Relaxed structures from a DFT study of rutile TiO2 with 1 Sn for Ti in 8 formula units; (101) film clamped to the lattice of SnO2

They can include metastable forms, forms that only their symmetry keeps from distorting, and reference structures, such as a clean host or a free molecule. Many lattices were held, and may come from another functional. Learned potentials proposed many of the starting structures, and made any amorphous part.

A crystal, started in the rutile structure (16 O, 1 Sn and 7 Ti atoms), relaxed in PBEsol while clamped as a (101) film:
24
Lattice="4.759 4.7561 -0.2604 4.7815 -4.7818 -0.2624 -4.7714 0.0147 -5.6406" pbc="T T T"
Ti 4.62 -0.074 -6.141
Ti 0.109 0.077 -5.887
O 1.432 1.425 -5.913
O -1.462 3.307 -5.815
O -1.436 -1.425 -5.707
O 3.874 0.875 -4.698
Ti 2.45 -2.612 -4.605
Ti 2.332 2.63 -4.509
O 0.934 3.855 -4.491
O 0.902 -0.869 -4.42
O -0.917 0.929 -4.399
O 1.471 -3.339 -3.15
O 3.356 -1.433 -3.213
Ti 4.595 0.03 -3.193
O 3.266 3.297 -3.071
Ti 0.188 0.043 -2.964
O 1.454 1.487 -3.029
O 5.703 -0.921 -1.762
O 3.897 -3.885 -1.699
O 3.881 0.875 -1.717
Sn 2.416 -2.392 -1.61
Ti 2.249 2.515 -1.597
O 0.914 -0.898 -1.514
O 1.49 1.495 -0.133

A crystal, started in the rutile structure (16 O, 1 Sn and 7 Ti atoms), relaxed in r2SCAN+rVV10 while clamped as a (101) film:
24
Lattice="4.7338 4.7413 -0.2379 4.7453 -4.7529 -0.2384 -4.7242 0.0055 -5.6876" pbc="T T T"
Ti 4.623 -0.055 -6.14
Ti 0.115 0.065 -5.91
O 1.438 1.424 -5.939
O -1.429 3.29 -5.85
O -1.408 -1.421 -5.747
O 3.85 0.887 -4.689
Ti 2.421 -2.566 -4.606
Ti 2.346 2.595 -4.521
O 0.946 3.835 -4.503
O 0.923 -0.878 -4.44
O -0.902 0.926 -4.416
O 3.343 -1.424 -3.196
Ti 4.586 0.037 -3.181
O 1.459 -3.32 -3.145
O 3.272 3.289 -3.078
Ti 0.172 0.032 -2.977
O 1.454 1.477 -3.034
O 3.866 -3.858 -1.686
O 5.673 -0.91 -1.742
O 3.848 0.89 -1.703
Sn 2.399 -2.377 -1.603
Ti 2.267 2.48 -1.596
O 0.915 -0.894 -1.517
O 1.472 1.485 -0.118

A crystal, started in the rutile structure (16 O, 1 Sn and 7 Ti atoms), relaxed in LDA while clamped as a (101) film:
24
Lattice="4.7116 4.7243 -0.2617 4.711 -4.7247 -0.2622 -4.6845 0.0008 -5.5985" pbc="T T T"
Ti 4.614 -0.054 -6.096
Ti 0.133 0.052 -5.851
O 1.442 1.417 -5.87
O -1.404 3.273 -5.768
O -1.383 -1.41 -5.664
O 3.834 0.894 -4.669
Ti 2.41 -2.546 -4.571
Ti 2.348 2.577 -4.481
O 0.955 3.823 -4.45
O 0.927 -0.877 -4.389
O -0.891 0.918 -4.364
O 3.326 -1.407 -3.19
Ti 4.568 0.042 -3.171
O 1.441 -3.304 -3.129
O 1.453 1.473 -3.018
O 3.267 3.274 -3.05
Ti 0.168 0.049 -2.948
O 5.64 -0.894 -1.755
O 3.841 -3.836 -1.701
O 3.82 0.896 -1.704
Sn 2.381 -2.361 -1.598
Ti 2.278 2.458 -1.591
O 0.908 -0.884 -1.494
O 1.46 1.48 -0.138
